Relaxed structures: Fm-3m Ag(110) on Fm-3m Co2MnSn(110)

2 cells of Ag(110) on 1 of Co2MnSn(110), with [001] along [1-10]; the film is strained by +2.8% and +2.8% in the plane and −1.7% along its normal. The learned potential PET-MAD placed the film on the substrate, for up to three pairs of terminations. DFT then relaxed up to 6 Å on each side of the interface, with the rest of the substrate held and the rest of the film rigid, and the same atoms of each slab alone.

The slab of Fm-3m Co2MnSn(110) alone (12 Co, 6 Mn and 6 Sn atoms), relaxed in r2SCAN+rVV10:
24
Lattice="4.197 0 0 0 5.9354 0 0 0 24" pbc="T T F"
Sn 2.099 0 6.754
Co 0 1.484 6.754
Mn 2.099 2.968 6.754
Co 0 4.452 6.754
Mn 0 0 8.852
Co 2.099 1.484 8.852
Sn 0 2.968 8.852
Co 2.099 4.452 8.852
Sn 2.099 0 10.951
Co 0 1.484 10.951
Mn 2.099 2.968 10.951
Co 0 4.452 10.951
Co 2.098 1.49 13.049
Sn 0 2.968 13.047
Co 2.098 4.445 13.049
Mn 0 0 13.053
Sn 2.099 0 15.127
Co 0 1.514 15.165
Mn 2.099 2.968 15.162
Co 0 4.421 15.165
Mn 0 0 17.129
Co 2.099 1.452 17.285
Co 2.099 4.484 17.285
Sn 0 2.968 17.357

The strained slab of Fm-3m Ag(110) alone (16 Ag atoms), relaxed in r2SCAN+rVV10:
16
Lattice="4.197 0 0 0 5.9354 0 0 0 23.04" pbc="T T F"
Ag 2.081 2.965 6.673
Ag 2.081 5.933 6.673
Ag 4.181 1.481 7.921
Ag 4.181 4.449 7.921
Ag 2.083 2.965 9.428
Ag 2.083 5.933 9.428
Ag 4.183 1.479 10.801
Ag 4.183 4.447 10.801
Ag 2.085 2.962 12.234
Ag 2.085 5.929 12.234
Ag 4.183 1.482 13.618
Ag 4.183 4.449 13.618
Ag 2.083 2.961 15.112
Ag 2.083 5.929 15.112
Ag 4.18 1.476 16.366
Ag 4.18 4.444 16.366
